Relaxed surfaces of Sr3ScCrO6 (R-3c)

Miller indices refer to the conventional cell with roughly a = 9.7 Å, c = 10.9 Å. A slab's termination, or an adsorbate's site, needn't be the most stable one. Unless it was free, the lattice is the bulk crystal's, which may come from another functional.

A (11-20) slab (6 Cr, 36 O, 6 Sc and 18 Sr atoms), relaxed in r2SCAN:
66
Lattice="6.6747 0 0 -0.7265 9.1502 0 0 0 28.6412" pbc="T T F"
Sr 0.889 0.572 7.898
Sr 2.086 4.002 7.899
O 0.148 5.784 7.976
O 2.1 7.942 7.976
Sr 4.461 6.863 8.316
O 2.927 1.775 8.569
O 0.048 2.799 8.568
O 5.32 0.203 8.843
O 4.33 4.373 8.842
Sc 4.825 2.288 9.359
Cr 6.243 4.596 9.431
Sc 1.124 6.863 9.444
Cr 2.68 9.131 9.431
O 1.482 4.836 10.106
O 0.765 8.89 10.107
O 5.896 6.323 10.397
O 3.027 7.403 10.397
Sr 1.487 2.287 10.813
O 3.931 1.143 10.98
O 5.718 3.433 10.98
Sr 3.692 5.169 11.267
Sr 5.23 8.556 11.268
Sr 0.348 5.193 12.533
Sr 1.9 8.532 12.533
O 0.554 1.146 12.778
O 2.42 3.429 12.777
Sr 4.824 2.288 12.991
O 2.598 6.315 13.402
O -0.35 7.41 13.402
O 4.853 4.85 13.681
O 4.069 8.876 13.682
Cr 0 0 14.321
Sc 1.487 2.288 14.333
Cr 2.974 4.575 14.321
Sc 4.461 6.863 14.308
O 1.879 0.275 14.96
O 1.095 4.3 14.96
O 6.298 1.74 15.239
O 3.35 2.835 15.239
Sr 1.124 6.863 15.651
O 3.528 5.721 15.864
O 5.394 8.005 15.864
Sr 4.049 0.618 16.108
Sr 5.6 3.957 16.108
Sr 0.718 0.594 17.374
Sr 2.256 3.981 17.374
O 0.23 5.718 17.661
O 2.017 8.007 17.661
Sr 4.462 6.863 17.828
O 2.921 1.747 18.244
O 0.053 2.828 18.244
O 5.183 0.26 18.535
O 4.466 4.314 18.535
Cr 3.269 0.019 19.21
Sc 4.825 2.287 19.197
Cr -0.295 4.555 19.21
Sc 1.123 6.862 19.283
O 1.618 4.777 19.799
O 0.628 8.947 19.798
O 5.9 6.351 20.073
O 3.021 7.375 20.073
Sr 1.487 2.287 20.325
O 3.848 1.208 20.665
O 5.8 3.366 20.665
Sr 3.862 5.148 20.743
Sr 5.059 8.578 20.743

A (21-34) slab (10 Cr, 60 O, 10 Sc and 30 Sr atoms), relaxed in r2SCAN:
110
Lattice="6.6747 0 0 0.7265 21.4367 0 0 0 26.768" pbc="T T F"
O 4.561 1.245 8.083
O 0.378 8.229 8.372
Sr 0.063 1.713 8.639
Sr 1.299 19.55 8.765
O 2.012 0.109 9.045
Sr 3.331 3.097 8.988
O 2.141 17.314 8.967
O 1.106 4.082 9.161
O 4.253 5.473 9.165
Sc 1.135 9.835 9.217
O 6.667 11.404 9.234
Sr 2.018 6.838 9.346
Sc 4.745 21.172 9.26
Cr 5.966 4.882 9.388
O 3.133 9.167 9.41
Cr 3.026 15.729 9.41
O 5.644 19.308 9.507
Sr 4.348 11.562 9.715
O 3.381 13.806 9.675
Sr 5.265 8.033 9.945
O 4.734 16.118 9.981
O 5.929 0.232 10.279
O 5.573 3.349 10.387
Sr 1.057 13.145 10.616
Sr 6.87 16.955 10.608
O 6.639 5.802 10.841
O 0.826 8.777 10.989
Sr 3.635 18.191 11.036
O 2.233 11.108 11.092
O 2.407 15.685 11.169
O 1.397 19.318 11.23
Sc 0.846 3.867 11.312
Cr 6.214 20.052 11.308
O 2.636 2.789 11.374
Cr 2.723 9.259 11.383
Sc 4.415 14.568 11.363
O 4.388 20.807 11.376
Sr 1.461 0.318 11.517
O 3.243 7.305 11.679
O 5.346 12.717 11.699
Sr 4.111 5.099 11.904
O 4.607 9.637 11.89
Sr 4.832 1.574 12.101
O 6.279 15.192 12.204
O 5.824 18.441 12.437
Sr 6.742 10.599 12.578
O 0.377 2.48 12.835
Sr 0.849 7.136 12.828
O 1.752 4.778 12.959
O 6.78 20.911 13.044
Sr 3.401 11.783 13.226
O 1.162 12.914 13.325
Cr 2.248 2.907 13.384
Sc 4.201 8.262 13.393
O 2.365 9.255 13.373
Cr 5.948 13.625 13.384
O 4.059 14.336 13.443
O 2.857 17.996 13.395
Sc 1.02 18.989 13.375
Sr 1.821 15.467 13.542
O 5.116 6.34 13.724
O 2.743 1.036 13.809
O 4.119 3.334 13.933
Sr 4.373 20.114 13.94
Sr 5.155 16.652 14.19
O 6.072 8.81 14.331
O 5.617 12.058 14.564
Sr 6.338 4.24 14.667
Sr 0.384 0.715 14.864
O 0.615 17.614 14.878
O 6.55 14.533 15.069
O 1.978 19.946 15.089
Sr 3.034 5.496 15.251
O 1.859 3.024 15.394
O 0.833 6.444 15.392
Sc 0.806 12.683 15.405
Cr 2.499 17.991 15.385
Sc 3.649 1.947 15.456
Cr 5.683 7.199 15.46
O 3.825 7.933 15.538
O 2.814 11.565 15.599
Sr 1.586 9.059 15.732
O 2.989 16.142 15.676
O 4.396 18.474 15.779
O 4.531 0.012 15.927
Sr 5.027 10.295 16.16
Sr 4.165 14.106 16.152
O 5.597 2.465 16.381
O 5.24 5.582 16.489
O 0.487 11.132 16.787
Sr 6.631 19.218 16.823
O 1.841 13.445 17.093
Sr 0.874 15.689 17.053
O 6.253 7.942 17.261
Cr 5.204 0.932 17.38
Cr 2.196 11.522 17.358
O 2.089 18.084 17.358
Sr 3.204 20.412 17.422
Sc 0.477 6.079 17.508
O 5.23 15.846 17.534
O 0.242 0.341 17.603
O 3.389 1.732 17.607
Sc 4.087 17.415 17.551
O 2.484 5.705 17.723
Sr 1.165 2.717 17.78
O 3.081 9.937 17.801
Sr 3.923 7.7 18.003
Sr 4.432 4.101 18.129
O 4.844 19.021 18.396
O 6.609 4.569 18.685

A (12-32) slab (8 Cr, 48 O, 8 Sc and 24 Sr atoms), relaxed in r2SCAN:
88
Lattice="9.179 0 0 -0.5283 11.7569 0 0 0 26.4351" pbc="T T F"
Sc 6.063 6.768 7.907
O 6.813 8.649 7.908
O 7.904 6.039 7.996
O 4.351 5.812 8.119
Sr 8.438 10.422 8.134
Sr 1.146 5.598 8.399
O 0.642 8.371 8.478
Sr 4.467 3.531 8.789
O 6.621 2.565 8.928
O 0.248 3.351 8.864
Cr 8.254 1.692 9.179
Cr 8.13 7.644 9.161
O 0.941 0.662 9.313
O 6.842 11.721 9.482
Sr 2.586 11.426 9.655
O 6.355 6.996 9.928
Sr 5.676 9.57 9.909
O 3.196 8.959 9.99
Sr 7.557 4.579 10.093
Sc 1.371 2.559 10.322
O 2.47 4.457 10.319
O 0.104 6.648 10.447
O 8.245 9.165 10.428
O 3.437 1.912 10.482
Sc 1.147 8.518 10.467
Sr 4.049 6.501 10.634
O 8.547 2.083 11.018
O 5.28 4.162 11.065
Sr 5.962 1.478 11.169
Sr 8.406 11.324 11.545
O 1.518 10.361 11.574
O 4.333 11.089 11.567
Cr 3.521 3.527 11.758
Cr 3.278 9.433 11.918
O 2.182 7.791 12.214
O 5.048 8.571 12.238
Sr 7.309 7.531 12.261
O 1.771 2.888 12.447
Sr 1.109 5.539 12.418
O 7.739 4.85 12.592
Sr 2.968 0.587 13.016
O 3.648 5.116 12.952
Sc 5.695 4.456 13.12
O 4.615 2.614 13.183
O 7.04 0.462 13.252
Sc 5.432 10.377 13.315
Sr 8.687 2.489 13.419
O 7.479 9.717 13.484
O 3.388 9.983 13.844
O 0.705 0.188 13.989
Sr 0.839 9.293 14.017
O 6.079 6.262 14.197
O -0.233 7.042 14.221
Sr 3.818 7.302 14.174
Cr 7.849 5.4 14.517
Cr 7.606 11.305 14.677
Sr 2.722 3.509 14.89
O 6.794 3.743 14.868
O 0.43 4.472 14.861
Sr 5.694 1.598 15.266
O 3.109 0.992 15.417
O 5.847 10.671 15.37
Sr 7.079 8.331 15.801
O 8.218 1.164 15.953
O 2.882 5.668 16.007
Sc 0.801 6.314 15.968
O 1.844 8.185 15.988
Sc 1.105 0.517 16.113
O 8.657 10.375 16.116
Sr 3.57 10.253 16.342
O 7.931 5.873 16.446
Sr 5.452 5.263 16.527
O 4.773 7.837 16.507
Sr 8.541 3.407 16.78
O 4.286 3.112 16.953
O 1.535 2.414 17.123
Cr 3.402 1.384 17.256
Cr 2.997 7.189 17.274
O 5.035 0.511 17.507
Sr 6.66 11.302 17.646
O 1.701 11.482 17.571
O 1.306 6.461 17.957
Sr 0.802 9.234 18.036
Sr 2.689 4.41 18.301
O 6.776 9.021 18.316
O 3.223 8.794 18.439
O 4.314 6.183 18.527
Sc 5.064 8.065 18.528

A (10-11) slab (4 Cr, 24 O, 4 Sc and 12 Sr atoms, net moment 0.6 μB), relaxed in r2SCAN with the first 17 atoms held:
44
Lattice="6.6747 0 0 -0.3632 6.6648 0 0 0 28.0491" pbc="T T F"
O 3.16 2.414 11.492
Sr 0.761 3.383 12.151
O 3.705 6.168 12.285
O 6.497 1.146 12.69
Cr 5.585 5.898 12.923
O 5.036 3.985 13.156
O 0.79 5.627 13.56
Sr 4.098 1.747 13.695
O 1.699 2.716 14.354
Sc 0.761 0.803 14.586
Sr 2.974 5.028 14.586
O 5.213 6.427 14.819
Sr 6.311 4.084 15.477
O 2.62 0.511 15.612
O 4.128 3.025 16.016
Cr 2.248 2.373 16.25
O 0.368 1.722 16.483
O 1.87 3.226 7.783
Sr 3.365 5.284 8.002
Sc 1.108 1.309 8.084
O 5.924 6.662 8.142
O 2.845 0.765 8.931
Sr -0.013 4.447 8.909
O 4.461 3.488 9.347
Cr 2.625 2.787 9.599
O 0.717 2.122 9.895
O 2.238 4.615 10.223
Sr 5.205 1.03 10.282
O 5.951 5.364 11.028
Sr 1.864 0.101 11.31
Sc 4.107 4.338 11.311
O 1.849 4.229 16.85
Sr 4.874 0.667 16.998
O 5.587 5.02 17.587
Sc 3.702 4.001 17.94
Sr 1.206 6.371 18.007
O 2.754 2.041 18.194
Sr 0.39 2.943 18.817
O 3.448 5.862 18.864
O 6.095 0.691 19.3
Cr 5.413 5.434 19.44
O 4.758 3.54 19.626
O 0.387 5.052 19.97
Sr 4.001 1.363 20.148

A (31-42) slab (10 Cr, 60 O, 10 Sc and 30 Sr atoms), relaxed in r2SCAN:
110
Lattice="6.6747 0 0 -1.4529 20.7088 0 0 0 27.7771" pbc="T T F"
O 0.492 19.837 7.732
Sr 0.26 0.694 8.403
Sc -0.099 18.263 8.712
O 5.778 11.868 9.143
O 5.064 16.978 9.127
O 3.647 10.031 9.199
O 3.35 20.706 9.211
Sr 3.478 12.318 9.433
Sr 2.741 15.916 9.467
Cr 1.471 20.214 9.513
O 2.48 1.422 9.62
O 1.691 18.077 9.613
Sr 0.552 7.511 9.832
Cr 5.354 10.018 9.829
O 1.406 13.775 9.844
Sr 1.777 3.656 10.013
O 6.318 2.366 10.071
O -0.462 19.658 10.131
O 0.668 9.872 10.411
Sc 4.407 1.547 10.551
O 5.135 8.157 10.572
Sr -0.641 15.173 10.568
Sc 0.342 11.913 10.666
O -0.011 5.309 10.799
Sr 4.027 18.813 10.825
O 3.996 3.685 10.98
O 3.805 14.476 11.239
O 2.021 20.458 11.442
Sr 2.91 9.572 11.471
O 5.201 10.911 11.504
Cr 5.898 3.573 11.611
Sr 4.209 6.213 11.658
O 2.306 11.985 11.735
Cr 1.935 13.914 11.742
Sr 1.059 0.871 11.831
O 1.573 15.896 11.756
O 1.789 7.29 11.909
Sr 0.755 18.223 12.055
O 0.05 13.397 12.244
O 5.258 16.813 12.285
O 1.126 3.452 12.373
O 5.305 1.861 12.491
Sr -0.395 9.024 12.7
Sc 0.801 5.561 12.751
Sc 3.414 15.927 12.833
O -1.32 19.676 13.042
Sr 4.509 12.541 13.079
O 5.571 4.705 13.208
O 2.982 17.983 13.191
O 4.118 8.138 13.548
Sr 3.328 3.249 13.581
O 2.505 14.201 13.661
Sr 2.96 20.587 13.735
O 2.637 5.621 13.827
Cr 2.248 7.592 13.889
O 1.859 9.563 13.95
Cr 4.859 17.947 13.889
Sr 0.083 15.307 14.042
O 1.991 0.984 14.116
O 0.377 7.047 14.229
Sr 1.167 11.935 14.196
O 5.599 10.48 14.569
O 0.06 17.91 14.586
Sr -0.014 2.644 14.698
O 4.362 16.218 14.735
Sc -0.372 19.967 14.944
Sc 3.694 9.624 15.026
Sr 4.89 6.16 15.078
O -0.81 13.323 15.286
O 3.369 11.733 15.404
O 4.446 1.788 15.533
O 4.459 19.08 15.492
Sr 2.288 17.67 15.722
O 2.707 7.894 15.868
Sr 3.437 14.314 15.947
Cr 2.56 1.271 16.035
O 2.189 3.199 16.042
O 1.469 19.998 16.021
Sr 0.286 8.972 16.119
Cr 5.272 11.611 16.166
O 5.969 4.273 16.273
Sr 1.585 5.613 16.306
O 1.021 15.435 16.335
O 0.69 0.709 16.539
O 0.499 11.499 16.797
O 4.506 9.876 16.978
Sr -0.984 17.08 16.952
Sc 4.154 3.272 17.111
Sr 5.136 0.012 17.209
O 6.035 7.028 17.205
Sc 0.088 13.638 17.226
O 3.828 5.313 17.366
O 3.504 16.235 17.646
O 4.852 12.819 17.706
Sr 2.718 11.528 17.764
O 3.089 1.41 17.933
Cr 5.816 5.166 17.948
Sr 3.943 7.673 17.945
O 2.015 13.763 18.157
O 1.352 17.816 18.164
Sr 1.017 2.867 18.345
Cr 1.571 15.679 18.264
Sr 0.302 19.978 18.31
O 5.392 3.317 18.634
O 0.848 5.153 18.578
O -0.307 15.187 18.566
O 4.654 18.915 18.65
Sc 3.141 17.631 19.065
Sr 4.235 14.49 19.374
O 2.551 16.057 20.045

A (21-31) slab (8 Cr, 48 O, 8 Sc and 24 Sr atoms, net moment 0.5 μB), relaxed in r2SCAN with the first 37 atoms held:
88
Lattice="6.6747 0 0 -1.0897 14.5558 0 0 0 28.9881" pbc="T T F"
O 3.523 1.648 12.148
Sr 1.124 2.812 12.291
O 1.154 5.452 12.519
Sc 0.761 7.558 12.59
O 4.128 10.188 12.846
O 5.4 3.806 12.91
Sr 1.158 14.042 12.998
O 1.875 11.663 13.067
O 5.576 6.738 13.273
Cr 2.248 9.715 13.352
O 5.594 12.692 13.431
O 2.62 7.767 13.636
Sr 3.337 5.388 13.705
O 0.185 1.068 13.793
O 0.368 9.242 13.857
Sc 3.735 11.872 14.113
O 3.342 13.978 14.184
Sr 4.461 2.062 14.413
O 2.062 3.226 14.555
Sr 4.859 8.546 14.821
Sr 0 4.956 14.929
Cr 5.222 14.029 14.875
O 2.796 10.277 15.195
Sr 0.397 11.44 15.337
Sc 1.124 1.63 15.637
O 0.427 14.08 15.566
O 4.491 4.26 15.893
Sr 1.521 8.114 16.045
O 4.673 12.434 15.957
O 2.239 5.735 16.114
O 5.939 0.811 16.319
Cr 2.611 3.787 16.398
O 5.957 6.764 16.477
O 2.983 1.839 16.683
O -0.541 9.696 16.84
Sr 2.611 14.016 16.752
O 0.731 3.314 16.904
O -0.962 13.199 8.01
Sr 3.408 13.89 8.223
O 3.584 11.522 8.304
O 2.331 0.522 8.526
Cr 5.263 11.536 8.905
Sr 0.447 2.058 8.98
Sr 0.47 9.011 9.346
O 0.596 11.4 9.532
Sc 0.306 13.484 9.523
O 4.882 1.508 9.79
O 5.042 9.764 9.904
O 2.544 3.062 10.08
Sr 1.804 5.296 10.159
Cr 2.971 1.077 10.283
O 6.366 4.007 10.411
O 5.13 12.601 10.462
Sr 2.863 11.311 10.623
O 2.239 13.713 10.597
O -0.092 7.021 10.732
O 1.074 0.644 10.863
Sc 4.454 3.226 10.968
O 4.018 5.406 11.169
Sr 4.196 8.031 11.382
O 1.734 9.101 11.458
Cr 5.912 5.396 11.785
Sr 4.448 14.482 11.763
Sr -0.407 10.951 11.903
Sc 4.104 5.925 17.213
O 3.731 8.047 17.264
Sr 3.772 10.71 17.41
Sr 5.146 2.612 17.745
O 1.367 11.884 17.65
Cr 5.638 8.093 17.947
Sr -0.64 13.573 18.008
O 3.044 4.277 18.268
Sr 0.722 5.652 18.266
O 0.909 8.088 18.555
Sc 0.456 10.234 18.75
O 3.857 12.857 18.84
O 5.067 6.454 18.932
Sr 1.755 2.118 18.99
O 1.724 14.529 19.134
O 6.116 1.101 19.435
O 5.233 9.462 19.351
Cr 1.934 12.378 19.532
Sr 3.165 8.156 19.643
O 2.385 10.46 19.678
O 0.057 11.934 19.895
Sc 3.508 14.434 20.056
Sr 4.599 11.35 20.782
O 2.914 13.005 21.233

A (01-11) slab (10 Cr, 60 O, 10 Sc and 30 Sr atoms), relaxed in r2SCAN with the first 44 atoms held:
110
Lattice="9.6929 0 0 -4.8464 13.7685 0 0 0 27.0651" pbc="T T F"
O 1.551 1.458 11.453
O 5.481 3.638 11.602
Sr 1.774 6.392 11.576
O 0.917 12.748 11.691
Sr -3.548 10.813 11.794
Sc 0 10.813 11.794
O 0.917 8.878 11.898
Sr 6.621 1.467 12.012
O 0.634 4.221 11.986
O 6.397 6.4 12.136
Cr 0 2.355 12.349
O -1.551 12.079 12.562
O 9.059 0.49 12.711
Sr 3.072 3.244 12.685
O 3.93 9.601 12.8
Sr -1.298 7.666 12.903
Sc 4.846 7.666 12.903
O 3.93 5.731 13.007
O 4.212 1.073 13.095
Sr 3.072 12.088 13.121
O 8.142 3.253 13.245
Cr 0 12.976 13.458
O 6.397 8.931 13.671
Sr 1.774 0.096 13.794
O 0.634 11.111 13.82
O 0.917 6.453 13.909
Sc 0 4.518 14.012
Sr 6.144 4.518 14.012
O 0.917 2.583 14.116
Sr 1.774 8.94 14.23
O 5.481 11.694 14.204
O 6.397 0.105 14.354
Cr 4.846 9.828 14.567
O -1.551 5.783 14.78
O 4.212 7.963 14.929
Sr -1.774 10.717 14.903
O 3.93 3.305 15.018
Sc 4.846 1.37 15.121
Sr 8.395 1.37 15.121
O -0.917 13.204 15.225
Sr 3.072 5.792 15.339
O -0.634 8.546 15.313
O 3.295 10.726 15.463
Cr 0 6.681 15.676
O 1.57 5.332 7.881
Sr 8.035 2.205 8.375
O -1.043 8.227 8.397
Sc 0.003 6.29 8.504
Sr 3.442 6.36 8.56
O -0.928 4.499 8.699
Sr -1.721 10.476 8.681
O 4.083 13.644 8.735
O 5.479 10.109 9.077
Cr 4.95 11.883 9.131
O 3.36 2.163 9.156
O 5.654 5.25 9.394
O 1.586 7.726 9.359
O 6.074 1.525 9.545
Sr 1.412 3.443 9.487
Sr 1.81 12.809 9.488
Sc 4.853 3.261 9.652
O 0.572 10.643 9.728
Sr 6.67 7.55 9.81
O -3.246 12.653 9.873
Cr 0.021 8.586 10.09
O 3.27 4.687 10.416
Sr 3.022 9.436 10.477
Sr 3.483 0.298 10.642
O 8.822 2.125 10.58
O -0.604 6.773 10.559
Sc 0.028 0.288 10.682
O 3.903 11.94 10.685
O 4.27 7.4 10.838
Sr 7.938 4.601 10.946
O -1.595 9.537 10.943
Cr 4.834 5.503 11.238
O 6.418 2.597 15.934
O 0.603 4.781 16.021
Sr 6.607 7.536 16.006
O 0.944 0.259 16.169
O 5.468 5.39 16.335
O 5.786 10.042 16.313
Sc 4.869 11.901 16.28
Sr 1.366 12.007 16.268
Sr 1.828 2.742 16.46
O 1.552 7.528 16.563
Cr 4.82 3.575 16.818
O 3.319 13.301 16.939
O 4.17 1.657 17.103
Sr 7.852 4.456 17.161
O -0.996 10.891 17.235
O -0.861 6.799 17.43
Sc -0.055 8.746 17.409
O 3.253 4.482 17.532
Sr 3.47 8.745 17.509
Sr -1.737 13.274 17.524
Cr -0.082 0.33 17.744
O -0.601 2.099 17.758
O 1.475 10.088 17.914
O 5.716 7.667 18.192
O -4.058 12.326 18.156
Sr 6.311 1.391 18.327
Sr 1.394 5.789 18.395
Sc 4.826 5.847 18.406
O 5.838 3.879 18.504
O 0.425 12.866 18.638
Sr -3.02 9.868 18.651
Cr 0.126 11.018 18.763
O 3.264 6.832 19.021
O -0.734 9.365 19.241
